Relaxed point defects in In2SbAs (P-4m2)

Each is one defect in a periodic cell, named by the atoms that it adds and removes. Nearby atoms may have rearranged, and its site needn't be the most stable one. Unless it was free, the lattice is the bulk crystal's, which may come from another functional.

One interstitial N atom (As12In24NSb12, charge -2, atomic moments summing to 0.6 μB), loosely relaxed in r2SCAN+rVV10:
49
Lattice="-4.4563 -8.9126 -6.3086 4.4563 -8.9126 6.3086 -8.9126 4.4563 6.3086" pbc="T T T"
In -4.434 -7.031 -4.374
N -4.417 -8.905 -3.217
As -6.798 -6.57 -3.153
In -6.272 -8.929 -1.967
In -2.605 -8.881 -1.93
In -2.182 -13.453 -1.665
In -6.73 -4.444 -1.618
In -2.149 -4.321 -1.605
Sb -8.669 -8.919 -0.178
Sb -0.257 -8.908 -0.098
Sb -4.463 -13.315 -0.018
Sb -4.455 -4.506 0.014
Sb -0.002 -13.597 0.097
Sb -8.969 -4.456 0.062
Sb 0.057 -4.222 0.109
Sb -4.467 -8.899 0.204
In -0.053 -11.184 1.584
In -8.858 -6.798 1.633
In -0.041 -6.631 1.565
In -4.503 -2.273 1.683
In -8.906 -2.182 1.706
In -4.428 -11.145 1.764
In -4.448 -6.667 1.815
In 0.042 -1.884 1.946
As -6.693 -11.149 3.135
As 2.166 -11.131 3.087
As -2.317 -2.365 3.15
As -2.191 -11.161 3.203
As -10.988 -6.809 3.193
As -6.705 -6.677 3.226
As -2.176 -6.676 3.188
As -6.702 -2.221 3.199
As -11.046 -2.035 3.217
In -6.649 -13.4 4.527
In 2.204 -8.874 4.458
In -2.168 -8.91 4.616
In -6.72 -8.945 4.653
In -2.285 -4.485 4.673
In -6.814 -4.448 4.698
In -6.634 -0.001 4.711
Sb -4.425 -8.911 6.269
Sb 0.067 -8.932 6.301
Sb -4.53 -4.466 6.337
In -0.028 -6.654 7.929
In -4.448 -2.152 7.912
In -4.48 -6.704 7.997
As -6.72 -2.199 9.347
As -2.226 -6.743 9.425
Sb -4.468 -4.489 12.382

One interstitial N atom (As12In24NSb12, atomic moments summing to 0.6 μB), loosely relaxed in r2SCAN+rVV10:
49
Lattice="-4.4563 -8.9126 -6.3086 4.4563 -8.9126 6.3086 -8.9126 4.4563 6.3086" pbc="T T T"
In -4.738 -7.001 -4.471
N -3.064 -7.418 -3.145
As -6.919 -6.731 -3.067
In -2.428 -9.027 -1.881
In -6.742 -8.985 -1.663
In -6.754 -4.452 -1.68
In -2.284 -4.152 -1.729
In -2.157 -13.44 -1.632
Sb -4.476 -4.533 -0.058
Sb -4.498 -8.988 -0.007
Sb -0.061 -0.123 -0.038
Sb 0.03 -13.597 0.126
Sb -8.926 -4.464 0.081
In -0.094 -11.186 1.542
In -0.023 -6.781 1.575
In 0.079 -2.367 1.635
In -4.31 -2.303 1.621
In -4.497 -11.211 1.67
In -4.439 -6.757 1.66
In -8.832 -6.737 1.701
In -8.548 -2.237 1.723
As -10.885 -1.581 2.727
As -2.258 -11.168 3.114
As -11.088 -6.833 3.116
As -2.202 -6.699 3.097
As 2.184 -6.666 3.094
As -2.129 -2.266 3.122
As -6.693 -11.165 3.178
As -6.629 -6.754 3.196
As -6.417 -2.265 3.222
In -2.2 -8.92 4.548
In 2.182 -8.832 4.577
In -6.657 -4.514 4.644
In -2.201 -4.482 4.585
In -6.661 -0.004 4.624
In -6.692 -13.35 4.676
In -6.659 -8.979 4.705
Sb -9.045 -4.498 6.108
Sb -8.956 -0.083 6.205
Sb -0.013 -8.961 6.291
Sb -4.355 -8.946 6.295
Sb -4.418 -4.497 6.303
Sb 0.008 -4.519 6.293
Sb -4.473 -0.055 6.354
In -4.478 -6.717 7.982
In -0.14 -6.741 7.97
In -4.463 -2.292 8.011
As -6.773 -6.5 9.333
As -2.293 -6.679 9.507

One interstitial N atom (As12In24NSb12, charge +2, atomic moments summing to 0.6 μB), loosely relaxed in r2SCAN+rVV10:
49
Lattice="-4.4563 -8.9126 -6.3086 4.4563 -8.9126 6.3086 -8.9126 4.4563 6.3086" pbc="T T T"
As -6.701 -6.712 -3.26
As -2.284 -11.093 -3.156
As -2.455 -6.669 -2.9
In -6.668 -4.455 -1.895
In -2.208 -13.366 -1.752
In -6.782 -8.882 -1.726
In -2.323 -8.986 -1.557
In -2.375 -4.369 -1.526
Sb -8.993 -4.177 -0.279
Sb -4.592 -8.903 0.009
Sb -0.028 -8.891 0.014
Sb -4.658 -4.426 0.045
Sb -0.01 -0.041 -0.012
Sb -8.897 -8.719 0.106
Sb -0.076 -4.427 0.053
In 0.021 -15.605 1.602
In -4.498 -11.171 1.585
In 0.043 -11.155 1.608
In -4.517 -6.681 1.662
In -0.049 -6.675 1.691
In -8.972 -6.372 1.714
In -4.553 -2.18 1.659
In -0.096 -2.218 1.742
In -8.951 -2.186 2.541
As -6.755 -11.162 3.008
As -2.229 -11.153 2.995
As 2.21 -11.201 3.148
As -2.298 -6.662 3.121
As 2.202 -6.69 3.116
As -6.731 -6.596 3.138
As -2.35 -2.216 3.166
As -6.541 -2.182 3.441
In -6.869 -13.39 4.407
In -6.824 -8.923 4.405
In -2.149 -8.945 4.438
In 2.246 -8.927 4.552
In -2.298 -4.454 4.61
In -6.637 -4.511 4.767
In -6.679 0.121 4.797
Sb -4.486 -9.255 6.019
Sb -0.015 -8.921 6.234
Sb -0.007 -4.459 6.207
Sb -8.893 -8.92 6.255
Sb -4.423 -4.661 6.415
N -4.537 -11.171 6.716
In -0.009 -6.675 7.886
In -4.549 -2.238 7.883
In -4.483 -7.039 8.007
As -2.223 -6.77 9.395

One interstitial P atom (As12In24PSb12, charge -3), relaxed in r2SCAN+rVV10:
49
Lattice="-4.4563 -8.9126 -6.3086 4.4563 -8.9126 6.3086 -8.9126 4.4563 6.3086" pbc="T T T"
In -4.432 -6.769 -4.496
P -4.431 -8.91 -3.158
As -6.864 -6.573 -3.175
In -6.585 -8.982 -1.837
In -2.167 -13.418 -1.67
In -2.331 -8.85 -1.75
In -6.835 -4.484 -1.632
In -2.197 -4.312 -1.612
Sb -8.807 -8.936 -0.097
Sb -4.473 -13.259 -0.042
Sb -0.113 -8.891 0.008
Sb -4.517 -4.56 -0.035
Sb 0.023 -13.471 0.059
Sb -9.039 -4.442 0.073
Sb -4.485 -8.884 0.182
In -0.051 -11.179 1.631
In -0.001 -6.608 1.624
In -4.496 -2.331 1.622
In -8.817 -6.757 1.671
In -8.911 -2.151 1.699
In -4.408 -11.087 1.78
In -4.379 -6.688 1.814
In 0.055 -2.111 1.777
As 2.153 -11.114 3.105
As -2.347 -2.438 3.099
As -6.682 -2.242 3.147
As -6.672 -11.155 3.158
As -2.179 -11.189 3.217
As -10.948 -6.805 3.186
As -6.638 -6.654 3.208
As -2.126 -6.703 3.207
As -11.008 -1.994 3.225
In -6.746 -13.436 4.517
In 2.24 -8.882 4.487
In -6.688 -8.919 4.623
In -2.128 -8.943 4.611
In -6.657 -0.026 4.616
In -2.305 -4.503 4.659
In -6.767 -4.433 4.666
Sb -4.4 -8.902 6.242
Sb 0.082 -8.931 6.307
Sb -8.861 0.13 6.346
Sb -4.523 -4.477 6.354
In -0.053 -6.604 7.892
In -4.52 -6.726 7.999
In -4.436 -2.202 7.979
As -2.246 -6.76 9.383
As -6.701 -2.196 9.395
Sb -4.481 -4.438 12.434

One interstitial P atom (As12In24PSb12, charge -1), loosely relaxed in r2SCAN+rVV10:
49
Lattice="-4.4563 -8.9126 -6.3086 4.4563 -8.9126 6.3086 -8.9126 4.4563 6.3086" pbc="T T T"
As -6.735 -6.654 -3.194
As -2.321 -6.35 -3.244
As -3.281 -11.335 -2.494
In -2.232 -13.565 -1.778
In -1.976 -8.539 -1.833
In -6.604 -4.375 -1.807
In -6.671 -8.873 -1.694
In -2.244 -4.234 -1.73
Sb -4.296 -8.911 -0.181
Sb -8.757 -4.382 -0.084
Sb -4.45 -4.423 -0.024
Sb -8.867 -8.813 0.071
Sb -13.263 -4.595 0.114
In -0.072 -15.617 1.62
In -0.021 -11.173 1.594
In -4.421 -11.121 1.564
In -4.373 -6.732 1.569
In -9.019 -2.178 1.628
In -4.727 -2.209 1.644
In 0.046 -6.725 1.66
In -8.678 -6.547 1.731
In -0.383 -2.441 1.722
P -10.865 -5.557 2.424
As -6.609 -11.126 3.135
As -2.211 -11.058 3.066
As -2.179 -6.625 3.099
As -6.489 -6.661 3.175
As -6.845 -2.175 3.19
As -2.578 -2.189 3.165
In -6.606 -8.906 4.611
In -2.154 -8.839 4.557
In -6.596 -4.416 4.61
In -2.183 -4.406 4.603
In -6.611 -13.349 4.659
In 2.366 -8.896 4.695
In -6.652 0.052 4.677
Sb -8.909 -8.942 6.205
Sb -8.943 -0.067 6.246
Sb -4.373 -8.861 6.274
Sb 0.037 -8.908 6.282
Sb -8.829 -4.468 6.275
Sb 0.028 -4.536 6.329
Sb -4.384 -4.433 6.307
In -4.473 -6.659 7.985
In -0.095 -6.717 8.01
In -4.37 -2.199 7.965
As -6.717 -6.546 9.403
As -6.617 -2.352 9.39
As -2.278 -6.665 9.505

One interstitial P atom (As12In24PSb12, charge +1), relaxed in r2SCAN+rVV10:
49
Lattice="-4.4563 -8.9126 -6.3086 4.4563 -8.9126 6.3086 -8.9126 4.4563 6.3086" pbc="T T T"
As -6.924 -6.736 -3.001
In -2.187 -13.451 -1.779
In -2.228 -8.922 -1.839
In -2.259 -4.408 -1.716
In -6.713 -9.011 -1.626
In -6.719 -4.461 -1.645
Sb -4.408 -8.904 -0.069
Sb -4.374 -13.428 -0.025
Sb -4.462 -4.459 -0.009
Sb -0.035 -4.506 -0.023
Sb -0.093 -0.017 0.041
Sb 0.002 -13.357 0.087
Sb -8.915 -8.953 0.064
Sb -8.908 -4.426 0.068
In -4.439 -11.155 1.567
In -4.398 -6.698 1.632
In -0.024 -6.745 1.646
In -0.038 -11.079 1.712
In -8.872 -6.699 1.665
In 0.015 -2.293 1.66
In -4.39 -2.245 1.688
In -0.365 -15.683 1.785
In -8.615 -2.296 1.835
As -11.2 -2.11 3.016
As -2.284 -11.198 3.131
As -6.653 -11.066 3.075
As -11.107 -6.738 3.109
As -6.627 -6.557 3.092
As 2.157 -11.083 3.193
As -2.227 -6.745 3.161
As -2.182 -2.277 3.162
As -6.485 -2.176 3.324
In -6.665 -8.8 4.443
In -2.294 -8.999 4.593
In -2.163 -4.508 4.613
In 2.118 -8.896 4.687
In -6.61 -4.443 4.714
In -6.668 0.118 4.69
In -6.717 -13.091 4.774
Sb -8.944 -4.481 6.232
Sb -4.365 -4.523 6.339
Sb -0.123 -8.899 6.374
Sb -4.489 -8.856 6.47
P -6.699 -10.116 7.029
In -4.463 -2.296 7.988
In -0.166 -6.664 8.057
In -4.469 -6.614 8.17
As -6.697 -2.31 9.423
As -2.281 -6.515 9.645

One interstitial P atom (As12In24PSb12, charge +3), loosely relaxed in r2SCAN+rVV10:
49
Lattice="-4.4563 -8.9126 -6.3086 4.4563 -8.9126 6.3086 -8.9126 4.4563 6.3086" pbc="T T T"
As -6.75 -6.613 -3.187
P -2.265 -6.517 -3.091
In -2.26 -4.111 -2.035
In -6.703 -8.881 -1.856
In -2.21 -13.534 -1.653
In -2.334 -9.769 -1.736
In -6.676 -4.436 -1.659
As -2.226 -6.924 -0.713
Sb -0.137 -8.822 -0.179
Sb -4.44 -8.784 -0.117
Sb -4.341 -4.481 -0.099
Sb -13.284 -4.438 0.014
Sb -8.909 -4.392 0.026
In -8.812 -6.7 1.544
In -0.119 -2.342 1.492
In -0.117 -11.115 1.635
In -4.429 -2.215 1.584
In -4.395 -11.114 1.664
In -0.03 -15.616 1.773
In 0.068 -6.666 1.8
In -4.512 -6.584 1.793
In -8.941 -2.218 1.776
As -11.148 -7.132 2.811
As -6.637 -11.088 3.105
As -6.64 -2.182 3.074
As -2.227 -2.231 3.067
As -2.234 -11.105 3.186
As -6.74 -6.671 3.191
As -2.225 -6.687 3.151
In -6.691 -4.367 4.524
In -6.628 -13.315 4.577
In -6.665 -8.915 4.627
In -2.26 -4.412 4.567
In -6.638 0.023 4.557
In -2.245 -8.899 4.661
In 2.275 -8.865 4.678
Sb -8.992 -0.165 6.115
Sb -4.491 -4.422 6.233
Sb -4.396 -0.03 6.23
Sb -8.876 -8.939 6.332
Sb -4.481 -8.935 6.347
Sb 0.01 -8.862 6.284
Sb -0.034 -4.403 6.254
In -4.383 -6.638 7.889
In -4.384 -2.227 7.934
In -0.054 -6.626 7.952
As -6.69 -6.38 9.22
As -6.585 -2.287 9.43
As -2.245 -6.638 9.454

One interstitial P atom (As12In24PSb12, charge -2, atomic moments summing to 0.5 μB), relaxed in r2SCAN+rVV10:
49
Lattice="-4.4563 -8.9126 -6.3086 4.4563 -8.9126 6.3086 -8.9126 4.4563 6.3086" pbc="T T T"
P -4.423 -8.932 -3.159
As -6.873 -6.571 -3.177
In -6.664 -8.98 -1.87
In -2.242 -8.866 -1.802
In -2.146 -13.432 -1.665
In -6.841 -4.438 -1.676
In -2.183 -4.303 -1.614
Sb -4.526 -4.497 -0.076
Sb -4.47 -8.887 0.036
Sb -0.061 -8.919 -0.011
Sb 0.04 -13.445 0.066
Sb -8.987 -4.443 0.1
In 0.033 -6.668 1.641
In -4.529 -2.306 1.628
In -0.035 -11.164 1.662
In -4.452 -11.107 1.67
In -8.781 -6.768 1.677
In -4.398 -6.67 1.692
In -8.906 -2.148 1.707
In 0.005 -15.622 1.843
In 0.056 -2.213 1.83
As -2.165 -6.73 3.132
As -2.365 -2.436 3.095
As -6.66 -11.152 3.162
As -2.237 -11.155 3.156
As 2.168 -11.074 3.155
As -10.926 -6.824 3.177
As -6.596 -6.684 3.187
As -6.692 -2.231 3.17
As -11.021 -1.995 3.224
In -6.72 -13.391 4.62
In -6.669 -8.927 4.635
In -2.174 -8.934 4.59
In 2.221 -8.864 4.602
In -6.715 -4.452 4.647
In -2.324 -4.545 4.609
In -6.668 -0.002 4.626
Sb -0.029 -4.388 6.214
Sb -4.371 -0.028 6.229
Sb -4.404 -8.889 6.274
Sb 0.01 -8.902 6.329
Sb -4.495 -4.48 6.353
Sb -8.862 0.074 6.363
In -0.098 -6.582 7.924
In -4.523 -6.705 8.022
In -4.418 -2.214 7.982
As -2.276 -6.701 9.447
As -6.663 -2.225 9.428
Sb -4.479 -4.467 12.57

One interstitial P atom (As12In24PSb12, atomic moments summing to 0.5 μB), loosely relaxed in r2SCAN+rVV10:
49
Lattice="-4.4563 -8.9126 -6.3086 4.4563 -8.9126 6.3086 -8.9126 4.4563 6.3086" pbc="T T T"
As -6.721 -6.661 -3.193
As -2.289 -6.396 -3.229
As -3.187 -11.433 -2.636
In -2.129 -8.563 -1.773
In -6.602 -4.385 -1.822
In -2.234 -13.645 -1.652
In -6.707 -8.863 -1.685
In -2.232 -4.266 -1.702
Sb -4.386 -8.924 -0.119
Sb -8.759 -4.376 -0.096
Sb -13.323 -4.466 0.017
Sb -4.456 -4.437 -0.029
Sb -0.023 -4.446 0.002
Sb -8.893 -8.826 0.068
In -0.056 -15.568 1.635
In -4.412 -11.15 1.594
In -0.002 -11.121 1.589
In -4.351 -6.714 1.593
In 0.031 -6.699 1.644
In -8.986 -2.181 1.631
In -4.686 -2.222 1.644
In -0.438 -2.241 1.64
In -8.585 -6.556 1.67
P -10.765 -5.627 2.475
As -6.605 -11.137 3.141
As -2.191 -11.07 3.062
As -2.169 -6.655 3.11
As -6.464 -6.656 3.184
As -6.815 -2.167 3.185
As -2.546 -2.192 3.187
In -6.607 -13.365 4.648
In -6.599 -8.911 4.595
In -2.169 -8.869 4.571
In 2.289 -8.901 4.623
In -6.61 -4.405 4.605
In -2.206 -4.438 4.596
In -6.675 0.053 4.678
Sb -8.874 -8.906 6.223
Sb -8.865 -4.433 6.236
Sb -4.385 -8.862 6.28
Sb 0.028 -8.919 6.282
Sb -0.014 -4.548 6.346
Sb -4.407 -4.423 6.312
In -4.455 -6.654 7.98
In -0.078 -6.74 8.021
In -4.364 -2.195 7.979
As -6.699 -6.591 9.396
As -6.635 -2.328 9.374
As -2.265 -6.675 9.501

One interstitial P atom (As12In24PSb12, charge +2, atomic moments summing to 0.5 μB), relaxed in r2SCAN+rVV10:
49
Lattice="-4.4563 -8.9126 -6.3086 4.4563 -8.9126 6.3086 -8.9126 4.4563 6.3086" pbc="T T T"
As -6.961 -6.722 -2.963
In -2.188 -13.444 -1.765
In -2.219 -8.943 -1.828
In -2.263 -4.38 -1.735
In -6.715 -9.015 -1.621
In -6.727 -4.434 -1.631
Sb -4.406 -8.886 -0.075
Sb -4.367 -13.403 -0.007
Sb -4.46 -4.457 -0.02
Sb -0.048 -4.498 -0.024
Sb -8.904 -8.944 0.078
Sb -8.938 -4.41 0.058
Sb -0.094 0.009 0.056
In -4.446 -11.13 1.585
In -4.384 -6.684 1.63
In -0.011 -11.086 1.699
In -8.87 -6.679 1.662
In -0.043 -6.727 1.665
In -4.368 -2.252 1.684
In 0.013 -2.285 1.667
In -0.413 -15.685 1.834
In -8.562 -2.318 1.876
As -11.194 -2.102 2.983
As -2.267 -11.201 3.112
As -6.662 -11.067 3.094
As -11.098 -6.74 3.105
As 2.205 -6.743 3.12
As -6.62 -6.499 3.074
As 2.152 -11.044 3.208
As -2.239 -6.743 3.183
As -2.173 -2.274 3.169
As -6.445 -2.165 3.351
In -6.664 -8.742 4.378
In -2.28 -9.014 4.584
In -2.146 -4.501 4.615
In -6.74 -13.155 4.726
In 2.101 -8.856 4.707
In -6.59 -4.422 4.744
In -6.665 0.125 4.716
Sb -8.937 -4.463 6.237
Sb -8.839 -8.944 6.39
Sb -4.545 -8.92 6.449
Sb -0.139 -8.897 6.391
Sb -4.337 -4.526 6.354
P -6.697 -10.378 6.902
In -4.47 -2.289 7.997
In -0.169 -6.652 8.05
In -4.513 -6.643 8.147
As -2.309 -6.552 9.608

One interstitial Ni atom (As12In24NiSb12, charge +1, atomic moments summing to 0.8 μB), relaxed in r2SCAN+rVV10:
49
Lattice="-4.4563 -8.9126 -6.3086 4.4563 -8.9126 6.3086 -8.9126 4.4563 6.3086" pbc="T T T"
Ni -3.098 -8.895 -4.078
As -2.244 -11.046 -3.173
As -6.765 -6.665 -3.107
In -6.722 -8.9 -1.664
In -6.698 -4.422 -1.668
In -2.271 -13.328 -1.631
In -2.272 -4.479 -1.629
In -2.279 -8.891 -1.508
Sb -0.008 -13.354 0.016
Sb -4.507 -13.324 0.021
Sb -8.946 -8.882 0.028
Sb -4.497 -4.459 0.041
Sb -13.311 -4.444 0.002
Sb -8.913 -4.424 0.009
Sb -0.01 -4.436 0.019
Sb -4.541 -8.886 0.075
Sb 0.007 -8.889 0.057
In -4.482 -11.121 1.727
In -0.015 -11.135 1.72
In -4.5 -6.661 1.747
In -0.016 -6.651 1.732
In -8.904 -6.646 1.681
In -8.907 -2.192 1.671
In -4.509 -2.215 1.698
In -0.112 -15.542 1.755
In -0.115 -2.253 1.762
As -11.152 -2.285 3.123
As 2.211 -11.161 3.191
As -6.715 -11.109 3.169
As -2.243 -11.12 3.173
As -6.724 -6.661 3.209
As -2.252 -6.665 3.179
As 2.214 -6.65 3.202
As -6.72 -2.195 3.184
As -2.314 -2.225 3.211
In -6.639 -13.35 4.583
In -2.221 -8.894 4.63
In -6.714 -4.421 4.639
In -6.696 0.044 4.633
In -6.681 -8.902 4.65
In 2.204 -8.911 4.656
In -2.288 -4.46 4.664
Sb -4.449 -8.876 6.319
Sb -0.01 -8.898 6.339
Sb -4.508 -4.424 6.348
In -4.498 -6.66 8.005
In -0.036 -6.655 7.985
In -4.491 -2.193 8.014
As -2.258 -6.666 9.453

One interstitial Ni atom (As12In24NiSb12, charge +3, atomic moments summing to 1 μB), loosely relaxed in r2SCAN+rVV10:
49
Lattice="-4.4563 -8.9126 -6.3086 4.4563 -8.9126 6.3086 -8.9126 4.4563 6.3086" pbc="T T T"
As -6.732 -6.688 -3.143
In -6.703 -8.927 -1.709
In -6.746 -4.462 -1.695
In -2.219 -13.391 -1.643
In -2.292 -4.444 -1.615
In -2.225 -8.931 -1.544
Sb -4.509 -8.901 -0.003
Sb -13.276 -4.462 0.049
Sb -4.542 -4.479 0.012
Sb -9.018 -4.448 0.016
In -0.083 -15.534 1.715
In -4.432 -11.131 1.67
In -8.842 -6.734 1.692
In -4.444 -6.697 1.707
In 0.023 -6.7 1.741
In -0.082 -2.308 1.713
In -8.866 -2.181 1.69
In -4.468 -2.234 1.676
In 0.013 -11.144 1.763
Ni -11.182 -4.418 1.848
As -6.677 -11.105 3.107
As -11.136 -6.599 3.08
As -11.147 -2.28 3.124
As -2.235 -11.151 3.163
As -6.661 -6.679 3.175
As -2.214 -6.696 3.151
As -6.68 -2.227 3.162
As -2.268 -2.246 3.163
In -6.712 -13.353 4.471
In -6.633 -8.918 4.597
In -2.178 -8.918 4.601
In 2.242 -8.913 4.602
In -2.244 -4.478 4.61
In -6.659 -4.449 4.61
In -6.696 0.026 4.572
Sb -8.86 -8.87 6.284
Sb -4.415 -8.909 6.282
Sb 0.042 -8.92 6.302
Sb -8.856 -4.472 6.328
Sb -4.455 -4.456 6.302
Sb -0.012 -4.425 6.273
Sb -8.909 -0.05 6.276
Sb -4.484 0.013 6.263
In 0.008 -6.667 7.945
In -4.436 -2.209 7.945
In -4.458 -6.688 7.962
As -2.227 -6.689 9.404
As -6.642 -6.714 9.475
As -6.625 -2.215 9.452

One interstitial Ni atom (As24In48NiSb24), loosely relaxed in r2SCAN+rVV10:
97
Lattice="0 8.9126 -12.6172 8.9126 13.3689 0 8.9126 -13.3689 0" pbc="T T T"
Sb 4.471 4.436 -12.6
Sb 8.92 4.461 -12.61
Sb 13.379 4.46 -12.611
Sb 4.465 8.876 -12.552
Sb 8.901 8.901 -12.607
Sb 13.392 8.9 -12.606
Sb 17.821 8.872 -12.558
Sb 8.926 13.348 -12.607
Sb 13.38 13.35 -12.605
Sb 8.914 17.801 -12.603
Ni 2.203 9.972 -11.621
In 8.846 -2.189 -10.94
In 4.461 2.207 -10.925
In 8.903 2.237 -10.934
In 13.388 2.234 -10.934
In 4.462 6.641 -10.891
In 8.917 6.681 -10.921
In 13.369 6.679 -10.921
In 8.919 11.124 -10.924
In 13.372 11.123 -10.924
In 4.525 11.181 -10.944
In 8.916 15.574 -10.927
In 8.911 20.007 -10.894
As 11.152 -2.316 -9.483
As 11.146 2.23 -9.484
As 11.146 11.129 -9.453
As 11.144 15.568 -9.454
As 6.678 -2.239 -9.432
As 6.687 2.219 -9.446
As 2.23 6.63 -9.435
As 6.699 6.67 -9.436
As 11.143 6.671 -9.447
As 15.588 6.668 -9.436
As 6.701 11.128 -9.437
As 6.693 15.588 -9.447
In 11.149 -0.015 -8.056
In 6.692 -0.002 -7.97
In 2.236 4.411 -7.972
In 6.702 4.444 -7.972
In 11.148 4.44 -7.978
In 15.599 4.444 -7.972
In 2.236 8.854 -7.981
In 6.694 8.898 -7.969
In 11.149 8.904 -7.985
In 15.604 8.895 -7.969
In 6.693 13.364 -7.976
In 11.146 13.351 -7.979
Sb 8.924 -4.471 -6.292
Sb 4.461 -0.013 -6.288
Sb 8.945 -0.025 -6.32
Sb 13.356 -0.028 -6.322
Sb 0.007 4.449 -6.293
Sb 4.467 4.448 -6.295
Sb 8.928 4.438 -6.284
Sb 13.372 4.44 -6.287
Sb 4.461 8.897 -6.293
Sb 8.931 8.92 -6.29
Sb 13.368 8.92 -6.29
Sb 8.922 13.352 -6.288
In 8.924 -6.693 -4.61
In 4.439 -2.227 -4.59
In 8.911 -2.238 -4.616
In 13.371 -2.239 -4.618
In 4.464 2.223 -4.623
In 8.932 2.197 -4.622
In 13.357 2.198 -4.628
In 4.456 6.674 -4.612
In 8.928 6.685 -4.625
In 13.365 6.685 -4.625
In 8.934 11.14 -4.587
In 8.913 15.59 -4.624
As 6.682 -6.678 -3.159
As 2.233 2.247 -3.156
As 6.691 2.232 -3.156
As 15.598 2.235 -3.159
As 6.698 6.69 -3.158
As 11.147 -6.69 -3.131
As 6.683 -2.231 -3.144
As 11.142 -2.23 -3.145
As 11.147 2.217 -3.132
As 11.148 6.693 -3.138
As 6.689 11.138 -3.143
As 11.144 11.179 -3.084
In 6.693 -4.459 -1.678
In 11.149 -4.455 -1.677
In 6.672 0.013 -1.691
In 11.146 -0.011 -1.662
In 15.615 0.017 -1.697
In 2.237 4.449 -1.659
In 6.717 4.467 -1.696
In 11.154 4.458 -1.677
In 15.59 4.469 -1.696
In 6.692 8.908 -1.679
In 11.149 8.925 -1.66
In 2.233 0.076 -1.638
Sb 8.898 -8.891 -0.009
Sb 4.491 4.475 -0.013

One interstitial Fe atom (As12FeIn24Sb12, charge +2, atomic moments summing to 3.6 μB), relaxed in r2SCAN+rVV10:
49
Lattice="-4.4563 -8.9126 -6.3086 4.4563 -8.9126 6.3086 -8.9126 4.4563 6.3086" pbc="T T T"
As -6.732 -6.691 -3.14
In -6.714 -8.918 -1.692
In -6.678 -4.443 -1.727
In -2.202 -13.403 -1.643
In -2.25 -4.425 -1.628
In -2.225 -8.917 -1.492
Sb -4.46 -13.342 -0.025
Sb -4.522 -8.908 0.029
Sb -13.311 -4.464 0
Sb -8.962 -4.454 -0.012
Sb -4.504 -4.482 0.01
In -0.09 -15.566 1.681
In -4.448 -11.145 1.679
In -0.003 -11.147 1.724
In -8.842 -6.715 1.672
In -4.451 -6.691 1.704
In -0.003 -6.691 1.721
In -0.096 -2.274 1.678
In -8.848 -2.191 1.671
In -4.456 -2.231 1.66
Fe -11.137 -4.452 1.795
As -6.691 -11.109 3.115
As -11.15 -6.604 3.123
As -11.144 -2.31 3.131
As -2.241 -11.126 3.161
As -6.671 -6.675 3.177
As -2.228 -6.692 3.164
As -6.666 -2.226 3.157
As -2.266 -2.234 3.173
In -6.681 -13.361 4.485
In -6.657 -8.918 4.606
In -2.188 -8.908 4.629
In 2.231 -8.914 4.587
In -2.237 -4.471 4.617
In -6.668 -4.444 4.615
In -6.693 0.026 4.581
Sb -8.864 -8.888 6.313
Sb -4.435 -8.909 6.287
Sb 0.043 -8.917 6.306
Sb -4.455 -4.454 6.302
Sb -8.893 -0.037 6.302
Sb -4.49 0 6.289
Sb -8.847 -4.463 6.357
In 0.004 -6.672 7.942
In -4.471 -6.685 7.958
In -4.459 -2.226 7.956
As -2.232 -6.693 9.403
As -6.665 -6.706 9.458
As -6.657 -2.217 9.452

One interstitial Fe atom (As12FeIn24Sb12, charge +4, atomic moments summing to 3.7 μB), relaxed in r2SCAN+rVV10:
49
Lattice="-4.4563 -8.9126 -6.3086 4.4563 -8.9126 6.3086 -8.9126 4.4563 6.3086" pbc="T T T"
As -6.758 -6.705 -3.122
In -6.72 -8.937 -1.685
In -6.664 -4.456 -1.725
In -2.196 -13.441 -1.65
In -2.264 -4.434 -1.623
In -2.237 -8.942 -1.494
Sb -4.531 -8.928 0.023
Sb -13.319 -4.47 0.05
Sb -4.512 -4.509 0.028
Sb -8.972 -4.468 0.051
In -0.116 -15.519 1.721
In -4.45 -11.166 1.697
In -8.819 -6.777 1.729
In -4.45 -6.726 1.74
In 0 -6.72 1.743
Fe -11.133 -4.475 1.679
In -0.122 -2.332 1.713
In -8.837 -2.17 1.738
In -4.468 -2.247 1.694
In -0.007 -11.155 1.75
As -6.679 -11.14 3.141
As -11.161 -6.588 3.091
As -11.166 -2.36 3.111
As -2.247 -11.141 3.169
As -6.656 -6.708 3.216
As -2.221 -6.713 3.169
As -6.66 -2.255 3.201
As -2.282 -2.256 3.191
In -6.688 -13.391 4.499
In -6.629 -8.955 4.63
In -2.18 -8.925 4.629
In 2.206 -8.932 4.573
In -6.658 -4.479 4.646
In -2.242 -4.498 4.621
In -6.683 0.001 4.606
Sb -8.86 -8.881 6.293
Sb -4.411 -8.929 6.303
Sb 0.045 -8.931 6.318
Sb -8.859 -4.481 6.346
Sb -4.442 -4.482 6.311
Sb 0 -4.436 6.259
Sb -8.904 -0.071 6.293
Sb -4.485 -0.025 6.304
In -4.452 -6.705 7.984
In -0.004 -6.668 7.956
In -4.432 -2.257 7.975
As -2.225 -6.719 9.431
As -6.643 -2.241 9.438
As -6.658 -6.726 9.455
